Trigonal Mn6SiC2F6 from first principles

Mn6SiC2F6 was modelled from Ti2CF2 (P-3m1; itself a constructed crystal) by replacing 33.3% of the C by Si in an ordered pattern, then replacing Ti by Mn.

We optimised the atoms and lattice with plane-wave r2SCAN+rVV10 in VASP, keeping the symmetry. For comparison we relaxed it with rev-vdW-DF2 (VASP).

Computing times, on virtual CPUs of a shared Intel Xeon server
Method | k-points | One run
r2SCAN+rVV10 (VASP) | 6×6×4 | not given
rev-vdW-DF2 (VASP) | 6×6×4 | not given
HSE06 (VASP) | 4×4×3 | not given
PBEsol+DMFT (w2dynamics) | 8×8×6 | 8.2 min on 8 CPUs
One run is the wall time to compute the 15-atom cell from scratch, at fixed geometry with those k-points, plus any analysis of its bands, orbitals and charges, which differs between methods. DMFT's k-points and times are for primitive cells, which can have fewer atoms, and one run covers its bands and all the iterations of its loop.

A machine-learned potential finds that this structure, once disturbed, distorts and gains at least 170 meV per atom. r2SCAN+rVV10 tends to overstate a metal's moments. The formation energy's elemental references include diamond-cubic C and antiferromagnetic fcc Mn. The density of states is a broadened average over interpolated bands, and can be 20% or more from the value at the Fermi level itself. The spins were started parallel, and another order may lie lower.

data_Mn6SiC2F6
_symmetry_space_group_name_H-M 'P-31m'
_symmetry_Int_Tables_number 162
_cell_length_a 5.56
_cell_length_b 5.56
_cell_length_c 6.708
_cell_angle_alpha 90
_cell_angle_beta 90
_cell_angle_gamma 120
loop_
_atom_site_label
_atom_site_fract_x
_atom_site_fract_y
_atom_site_fract_z
Si1 0 0 0
C1 0.3333 0.6667 0
F1 0 0.3257 0.6495
Mn1 0 0.3604 0.1931

Property | r2SCAN+rVV10 | rev-vdW-DF2
Formation energy (eV/atom) | −1.432 | n/a
Spin moment per atom (μB) | 1.60 | 1.20
Volume per atom (Å³) | 11.97 | n/a
Density of states within 0.4 eV of E_F (states/eV per atom) | 0.17 | 0.27

It has no band gap in r2SCAN+rVV10. Dynamical mean-field theory (PBEsol+DMFT in w2dynamics; U = 6.8 eV and J = 0.76 eV on Mn d; a static U of 12 eV on F p) describes the paramagnet at 600 K. Such results depend on U and J, and some true Mott insulators stay metals. The paramagnet is a bad metal, in which d electrons of Mn scatter too strongly to form quasiparticles, so it has no mass enhancement. It has unscreened d moments of up to 4.2 μB.